Relaxed structures from a DFT study of these cases:
- bulk polar (Pca21) Hf0.5Zr0.5O2; ordered alloy, stress-free
- bulk fcc Rh; stress-free
- a shorted capacitor of polar (Pca21) Hf0.5Zr0.5O2 (111) between Rh(111) electrodes; 6 cation planes thick, ordered alloy, fcc Rh strained to fit the film, abrupt single-domain model

They can include metastable forms, forms that only their symmetry keeps from distorting, and reference structures, such as a clean host or a free molecule. Many lattices were held, and may come from another functional. Learned potentials proposed many of the starting structures, and made any amorphous part.

A periodic stack of film and electrode (12 Hf, 47 O, 35 Rh and 12 Zr atoms), relaxed in r2SCAN+rVV10 with its third lattice vector free:
106
Lattice="-3.4862 6.227 0 -7.2698 0 0 0.95 -3.1214 28.9048" pbc="T T T"
O -4.037 2.189 0.787
O -7.028 2.451 0.78
O -8.934 5.275 0.803
O -5.244 4.801 0.879
O -1.888 3.089 2.046
O -3.499 0.095 2.119
O -0.173 0.07 2.062
Zr -7.381 2.092 2.822
Hf -3.547 2.07 2.848
Zr -9.024 5.389 2.827
O -5.508 1.287 2.902
Hf -5.357 5.35 2.921
O -6.991 4.044 3.327
O -3.57 4.285 3.558
O -1.823 1.111 3.692
O -4.103 2.14 4.808
O -8.447 5.599 4.85
O -7.008 2.026 5.036
O -5.517 5.207 5.09
Hf -7.225 4.031 5.644
O -9.147 3.13 5.663
Zr -3.737 4.01 5.762
Zr -1.65 1.032 5.885
Hf -5.386 1.055 6
O -7.187 -0.176 6.337
O -5.426 3.171 6.693
O -3.435 0.664 6.805
O -7.779 4.407 7.556
O -8.315 1.526 7.844
O -3.248 4.042 7.932
O -5.581 1.023 8.1
Hf -7.252 -0.171 8.617
O -5.392 5.206 8.577
Zr -3.727 -0.121 8.751
Zr -5.112 3.101 8.823
Hf -8.87 3.168 8.922
O -3.38 1.912 9.331
O -5.466 -0.986 9.659
O -6.922 2.927 9.735
O -0.553 0.333 10.494
O -4.477 3.698 10.74
O -3.253 -0.112 10.903
O -9.044 3.137 11.057
O -5.399 1.092 11.491
Hf -3.455 1.947 11.538
Zr -7.226 1.996 11.67
Zr -5.098 -1.037 11.78
Hf -1.577 -0.961 11.908
O -6.815 4.014 12.329
O -1.715 1.138 12.618
O -6.899 -1.099 12.706
O -4.142 2.609 13.292
O -4.384 -0.395 13.695
O -6.808 1.984 13.812
O -1.753 -0.931 14.072
O -8.834 3.33 14.372
Hf -6.943 4.07 14.506
Zr -1.277 1.086 14.723
Hf -5.102 1.174 14.715
Zr -3.446 4.066 14.673
O -6.737 -0.087 15.263
O -3.177 1.506 15.365
O -5.267 3.188 15.419
Rh -4.052 -1.485 17.328
Rh -6.105 0.268 17.275
Rh -1.416 -0.571 17.43
Rh -3.41 1.204 17.369
Rh -8.095 2.12 17.384
Rh -5.496 3.009 17.412
Rh -2.845 3.891 17.45
Rh -2.511 -1.748 19.531
Rh -4.537 0.042 19.47
Rh -1.898 0.93 19.548
Rh -6.547 1.796 19.508
Rh -3.944 2.687 19.531
Rh -7.138 -0.856 19.574
Rh -8.572 3.604 19.585
Rh -0.943 -2.035 21.694
Rh -5.591 -1.15 21.719
Rh -2.963 -0.243 21.714
Rh -7.628 0.632 21.719
Rh -5.014 1.521 21.688
Rh -2.384 2.414 21.714
Rh -7.032 3.302 21.713
Rh -6.092 0.346 23.849
Rh -3.435 1.273 23.849
Rh 0.637 -2.319 23.893
Rh -4.026 -1.443 23.85
Rh -1.412 -0.514 23.891
Rh -8.095 2.136 23.948
Rh -5.508 3.004 23.872
Rh -4.496 0.081 25.928
Rh -2.468 -1.71 26.019
Rh -7.16 -0.829 26.02
Rh -3.942 2.763 26.013
Rh -5.094 -2.546 26.086
Rh -1.938 0.944 26.09
Rh -6.511 1.827 26.076
O -4.717 -2.215 28.111
O -2.381 1.07 28.142
O -6.34 1.298 28.087
Zr -4.478 0.042 28.531
O -0.851 -2.036 28.764
Zr -2.811 -2.924 28.856
Hf -7.909 0.095 28.872
Hf -2.623 2.995 28.886
